Relaxed structures: P4/nmm PaAs2(001) on F-43m ZnTe(100)

5 cells of PaAs2(001) on 4 of ZnTe(100), with [2-10] along [01-1]; the film is strained by −3.7% and −3.7% in the plane and +3.3% along its normal. The learned potential PET-MAD placed the film on the substrate, for up to three pairs of terminations. DFT then relaxed up to 6 Å on each side of the interface, with the rest of the substrate held and the rest of the film rigid, and the same atoms of each slab alone.

The interface (40 As, 20 Pa, 24 Te and 24 Zn atoms), relaxed in r2SCAN+rVV10:
108
Lattice="0 8.606 0 -8.606 0 0 0 0 46.08" pbc="T T F"
Zn -0.003 0.005 6.538
Zn -4.306 4.308 6.538
Te -4.299 1.874 6.582
Te -8.604 2.439 6.586
Te -8.602 6.177 6.582
Te -4.301 6.742 6.586
Zn -6.45 2.152 8.175
Zn -2.15 2.154 8.177
Zn -6.452 6.457 8.177
Zn -2.147 6.455 8.175
Te -6.468 0.002 9.713
Te -2.138 0 9.713
Te -6.441 4.303 9.713
Te -2.165 4.304 9.713
Zn -4.303 0 11.238
Zn 0 0 11.238
Zn -4.303 4.303 11.238
Zn 0 4.303 11.238
Te -4.303 2.151 12.759
Te 0 2.151 12.759
Te -4.303 6.455 12.759
Te 0 6.455 12.759
Zn -6.455 2.151 14.28
Zn -2.151 2.151 14.28
Zn -6.455 6.455 14.28
Zn -2.151 6.455 14.28
Te -6.455 0 15.802
Te -2.151 0 15.802
Te -6.455 4.303 15.802
Te -2.151 4.303 15.802
Zn -4.303 0 17.323
Zn 0 0 17.323
Zn -4.303 4.303 17.323
Zn 0 4.303 17.323
Te -4.301 2.15 18.83
Te -8.564 2.17 18.817
Te -0.01 6.441 18.838
Te -4.324 6.457 18.884
Zn -2.097 1.983 20.305
Zn -6.446 2.389 20.378
Zn -2.162 6.254 20.398
Zn -6.496 6.629 20.41
Te -1.628 8.419 21.83
Te -6.42 0.272 21.92
Te -2.611 4.018 21.878
Te -6.582 4.531 22.001
Zn -3.989 0.283 22.595
Zn -0.328 4.105 22.952
As -8.322 2.307 24.786
As -1.384 5.781 24.859
As -3.192 0.591 24.964
As -4.846 4.015 24.972
As -6.556 7.426 24.973
Pa -5.754 1.439 25.715
Pa -2.282 3.196 25.681
Pa -7.413 4.883 25.714
Pa -0.545 8.331 25.669
Pa -3.995 6.579 25.805
As -7.461 0.575 28.021
As -1.417 1.44 28.003
As -4.006 2.297 28.013
As -6.588 3.162 28.029
As -0.559 4.021 28.013
As -3.117 4.86 28.041
As -5.72 5.736 28.049
As -8.309 6.611 28.014
As -2.252 7.483 28.031
As -4.866 8.339 28.037
Pa -3.138 0.581 30.348
Pa -8.302 2.303 30.348
Pa -4.859 4.024 30.348
Pa -1.417 5.745 30.348
Pa -6.58 7.466 30.348
As -5.717 1.443 31.122
As -2.274 3.164 31.122
As -7.438 4.885 31.122
As -3.995 6.606 31.122
As -0.553 8.328 31.122
As -3.134 0.583 33.329
As -8.298 2.304 33.329
As -4.855 4.025 33.329
As -1.413 5.746 33.329
As -6.577 7.468 33.329
Pa -5.717 1.443 34.102
Pa -2.274 3.164 34.102
Pa -7.438 4.885 34.102
Pa -3.996 6.606 34.102
Pa -0.553 8.328 34.102
As -7.446 0.579 36.422
As -1.423 1.434 36.422
As -4.003 2.3 36.422
As -6.587 3.155 36.422
As -0.561 4.021 36.422
As -3.144 4.876 36.422
As -5.724 5.742 36.422
As -8.308 6.598 36.422
As -2.282 7.463 36.422
As -4.865 8.319 36.422
Pa -3.142 0.586 38.745
Pa -8.306 2.307 38.745
Pa -4.864 4.028 38.745
Pa -1.421 5.75 38.745
Pa -6.585 7.471 38.745
As -5.723 1.445 39.584
As -2.28 3.166 39.584
As -7.444 4.887 39.584
As -4.001 6.608 39.584
As -0.559 8.329 39.584

The strained slab of P4/nmm PaAs2(001) alone (40 As and 20 Pa atoms), relaxed in r2SCAN+rVV10:
60
Lattice="0 8.606 0 -8.606 0 0 0 0 28" pbc="T T F"
As -3.126 0.594 6.64
As -8.289 2.315 6.64
As -4.847 4.036 6.639
As -1.404 5.758 6.64
As -6.568 7.479 6.639
Pa -5.707 1.454 7.514
Pa -2.265 3.175 7.514
Pa -7.428 4.896 7.514
Pa -3.986 6.617 7.514
Pa -0.544 8.338 7.514
As -7.425 0.598 9.8
As -1.403 1.459 9.8
As -3.981 2.319 9.8
As -6.566 3.178 9.8
As -0.539 4.041 9.8
As -3.124 4.902 9.8
As -5.704 5.762 9.8
As -8.287 6.621 9.8
As -2.262 7.482 9.8
As -4.845 8.343 9.8
Pa -3.124 0.595 12.123
Pa -8.287 2.316 12.123
Pa -4.845 4.037 12.123
Pa -1.402 5.758 12.123
Pa -6.566 7.48 12.123
As -5.702 1.456 12.897
As -2.26 3.177 12.897
As -7.424 4.899 12.897
As -3.981 6.62 12.897
As -0.539 8.341 12.897
As -3.12 0.596 15.104
As -8.283 2.317 15.104
As -4.841 4.039 15.104
As -1.399 5.76 15.104
As -6.562 7.481 15.104
Pa -5.703 1.456 15.877
Pa -2.26 3.177 15.877
Pa -7.424 4.899 15.877
Pa -3.981 6.62 15.877
Pa -0.539 8.341 15.877
As -7.431 0.592 18.198
As -1.409 1.447 18.198
As -3.989 2.313 18.198
As -6.572 3.169 18.198
As -0.547 4.034 18.198
As -3.13 4.89 18.198
As -5.71 5.756 18.198
As -8.293 6.611 18.198
As -2.268 7.477 18.198
As -4.851 8.332 18.198
Pa -3.128 0.599 20.52
Pa -8.292 2.321 20.52
Pa -4.849 4.042 20.52
Pa -1.407 5.763 20.52
Pa -6.571 7.484 20.52
As -5.708 1.458 21.36
As -2.266 3.179 21.36
As -7.429 4.9 21.36
As -3.987 6.622 21.36
As -0.545 8.343 21.36

The interface (40 As, 20 Pa, 24 Te and 24 Zn atoms), relaxed in r2SCAN+rVV10:
108
Lattice="0 8.606 0 -8.606 0 0 0 0 50.4" pbc="T T F"
Te -4.298 2.135 7.297
Te -8.601 6.438 7.297
Zn -5.872 2.158 9.224
Zn -2.727 2.161 9.229
Zn -7.03 6.464 9.229
Zn -1.569 6.461 9.224
Te -6.455 0.009 10.62
Te -2.15 0.004 10.618
Te -6.453 4.307 10.618
Te -2.152 4.312 10.62
Zn 0 0.021 12.159
Zn -8.605 4.281 12.156
Zn -4.303 4.324 12.159
Zn -4.302 8.584 12.156
Te -4.303 2.151 13.67
Te 0 2.151 13.67
Te -4.303 6.455 13.67
Te 0 6.455 13.67
Zn -6.455 2.151 15.191
Zn -2.151 2.151 15.191
Zn -6.455 6.455 15.191
Zn -2.151 6.455 15.191
Te -6.455 0 16.713
Te -2.151 0 16.713
Te -6.455 4.303 16.713
Te -2.151 4.303 16.713
Zn -4.303 0 18.234
Zn 0 0 18.234
Zn -4.303 4.303 18.234
Zn 0 4.303 18.234
Te -4.303 2.151 19.755
Te 0 2.151 19.755
Te -4.303 6.455 19.755
Te 0 6.455 19.755
Zn -6.445 2.175 21.195
Zn -6.464 6.422 21.195
Zn -2.174 2.155 21.368
Zn -2.129 6.446 21.368
Te -6.459 8.601 22.578
Te -6.45 4.298 22.679
Te -2.158 8.603 23.012
Te -2.146 4.3 23.053
Zn -8.45 0.398 24.257
Zn -8.458 3.756 24.32
Zn -4.438 4.841 24.319
Zn -4.475 8.199 24.261
Te -7.35 2.042 25.839
Te -5.559 6.541 25.84
As -4.71 0.869 28.343
As -8.197 7.713 28.343
As -1.332 2.581 28.409
As -6.454 4.291 28.423
As -2.97 6 28.409
Pa -7.333 1.702 29.187
Pa -5.574 6.88 29.187
Pa -3.873 3.433 29.297
Pa -0.428 5.15 29.297
Pa -2.151 8.594 29.278
As -0.421 0.849 31.548
As -5.615 2.553 31.543
As -8.164 3.404 31.55
As -7.293 6.026 31.544
As -3.882 7.73 31.548
As -6.454 8.593 31.53
As -3.015 1.704 31.557
As -2.151 4.289 31.562
As -4.744 5.175 31.55
As -1.287 6.874 31.557
Pa -4.733 0.848 33.873
Pa -1.29 2.569 33.873
Pa -6.454 4.29 33.873
Pa -3.012 6.012 33.873
Pa -8.175 7.733 33.873
As -7.312 1.71 34.647
As -3.869 3.431 34.647
As -0.427 5.152 34.647
As -5.59 6.873 34.647
As -2.148 8.594 34.647
As -4.729 0.85 36.854
As -1.287 2.571 36.854
As -6.45 4.292 36.854
As -3.008 6.013 36.854
As -8.171 7.734 36.854
Pa -7.312 1.71 37.627
Pa -3.869 3.431 37.627
Pa -0.427 5.152 37.627
Pa -5.59 6.873 37.627
Pa -2.148 8.594 37.627
As -0.435 0.845 39.947
As -3.018 1.701 39.947
As -5.598 2.567 39.947
As -8.181 3.422 39.947
As -2.156 4.288 39.947
As -4.739 5.143 39.947
As -7.319 6.009 39.947
As -1.297 6.864 39.947
As -3.877 7.73 39.947
As -6.46 8.585 39.947
Pa -4.737 0.853 42.27
Pa -1.295 2.574 42.27
Pa -6.458 4.295 42.27
Pa -3.016 6.016 42.27
Pa -8.18 7.737 42.27
As -7.317 1.711 43.109
As -3.875 3.432 43.109
As -0.433 5.154 43.109
As -5.596 6.875 43.109
As -2.154 8.596 43.109
